Relaxed structures: P-6m2 InSe(0001) on P63/mmc MoTe2(0001)

3 cells of InSe(0001) on 4 of MoTe2(0001), with [1-100] along [11-20]; the film is strained by +1.7% and +1.7% in the plane and −1.0% along its normal. The learned potential PET-MAD placed the film on the substrate, for up to three pairs of terminations. DFT then relaxed up to 6 Å on each side of the interface, with the rest of the substrate held and the rest of the film rigid, and the same atoms of each slab alone.

The interface (24 In, 16 Mo, 24 Se and 32 Te atoms), relaxed in r2SCAN+rVV10:
96
Lattice="7.0916 0 0 -3.5458 6.1415 0 0 0 72" pbc="T T F"
Te 1.768 1.024 6.658
Te 5.314 1.024 6.658
Te -0.005 4.094 6.658
Te 3.541 4.094 6.658
Mo -0.007 2.048 8.447
Mo 3.539 2.048 8.447
Mo -1.78 5.119 8.447
Mo 1.766 5.119 8.447
Te 1.767 1.024 10.241
Te 5.313 1.024 10.241
Te -0.006 4.094 10.241
Te 3.54 4.094 10.241
Te 0 2.047 13.719
Te 3.546 2.047 13.719
Te -1.773 5.118 13.719
Te 1.773 5.118 13.719
Mo 1.773 1.024 15.514
Mo 5.319 1.024 15.514
Mo 0 4.094 15.514
Mo 3.546 4.094 15.514
Te 0 2.047 17.31
Te 3.546 2.047 17.31
Te -1.773 5.118 17.31
Te 1.773 5.118 17.31
Te 1.773 1.024 20.839
Te 5.319 1.024 20.839
Te 0 4.094 20.839
Te 3.546 4.094 20.839
Mo 0 2.047 22.634
Mo 3.546 2.047 22.634
Mo -1.773 5.118 22.634
Mo 1.773 5.118 22.634
Te 1.773 1.024 24.429
Te 5.319 1.024 24.429
Te 0 4.094 24.429
Te 3.546 4.094 24.429
Te 0.004 2.036 27.895
Te 3.554 2.05 27.895
Te -1.753 5.114 27.896
Te 1.786 5.113 27.894
Mo 1.784 1.023 29.686
Mo 5.318 1.014 29.69
Mo 0.022 4.082 29.687
Mo 3.561 4.099 29.689
Te -0.001 2.029 31.473
Te 3.549 2.057 31.479
Te -1.742 5.117 31.467
Te 1.788 5.111 31.489
Se 4.391 0.854 35.034
Se 0.85 2.909 35.045
Se -2.72 4.946 35.059
In -0.345 0.862 36.274
In 3.205 2.894 36.281
In -0.34 4.953 36.268
In -0.342 0.858 39.062
In 3.204 2.901 39.065
In -0.343 4.951 39.059
Se 4.386 0.856 40.284
Se 0.84 2.904 40.284
Se -2.706 4.951 40.284
Se -0.338 0.86 43.392
Se 3.208 2.908 43.392
Se -0.338 4.955 43.392
In 2.026 0.861 44.622
In -1.52 2.908 44.622
In 2.026 4.955 44.622
In 2.024 0.856 47.414
In -1.522 2.903 47.414
In 2.024 4.95 47.414
Se -0.339 0.856 48.645
Se 3.206 2.904 48.645
Se -0.339 4.951 48.645
Se 4.386 0.861 51.753
Se 0.841 2.908 51.753
Se -2.705 4.955 51.753
In -0.341 0.861 52.983
In 3.204 2.908 52.983
In -0.341 4.955 52.983
In -0.342 0.856 55.775
In 3.204 2.903 55.775
In -0.342 4.95 55.775
Se 4.386 0.856 57.006
Se 0.84 2.904 57.006
Se -2.706 4.951 57.006
Se -0.338 0.86 60.114
Se 3.208 2.908 60.114
Se -0.338 4.955 60.114
In 2.026 0.861 61.344
In -1.52 2.908 61.344
In 2.026 4.955 61.344
In 2.032 0.855 64.137
In -1.514 2.902 64.137
In 2.032 4.949 64.137
Se -0.332 0.856 65.37
Se 3.214 2.904 65.37
Se -0.332 4.951 65.37

The strained slab of P-6m2 InSe(0001) alone (24 In and 24 Se atoms), relaxed in r2SCAN+rVV10:
48
Lattice="7.0916 0 0 -3.5458 6.1415 0 0 0 44.8" pbc="T T F"
Se 4.388 0.854 7.228
Se 0.844 2.9 7.229
Se -2.703 4.948 7.229
In -0.339 0.854 8.462
In 3.207 2.901 8.462
In -0.339 4.949 8.461
In -0.344 0.859 11.26
In 3.202 2.905 11.26
In -0.342 4.952 11.26
Se 4.384 0.859 12.486
Se 0.838 2.906 12.486
Se -2.708 4.953 12.486
Se -0.34 0.863 15.595
Se 3.206 2.91 15.595
Se -0.34 4.957 15.595
In 2.024 0.863 16.825
In -1.522 2.91 16.825
In 2.024 4.957 16.825
In 2.023 0.858 19.617
In -1.523 2.906 19.617
In 2.023 4.953 19.617
Se -0.341 0.859 20.847
Se 3.205 2.906 20.847
Se -0.341 4.953 20.847
Se 4.385 0.863 23.955
Se 0.839 2.91 23.955
Se -2.707 4.957 23.955
In -0.343 0.863 25.185
In 3.203 2.91 25.185
In -0.343 4.957 25.185
In -0.344 0.858 27.977
In 3.202 2.906 27.977
In -0.344 4.953 27.977
Se 4.384 0.859 29.208
Se 0.838 2.906 29.208
Se -2.708 4.953 29.208
Se -0.34 0.863 32.317
Se 3.206 2.91 32.317
Se -0.34 4.957 32.317
In 2.024 0.863 33.547
In -1.522 2.91 33.547
In 2.024 4.957 33.547
In 2.03 0.857 36.339
In -1.516 2.905 36.339
In 2.03 4.952 36.339
Se -0.334 0.859 37.572
Se 3.212 2.906 37.572
Se -0.334 4.953 37.572
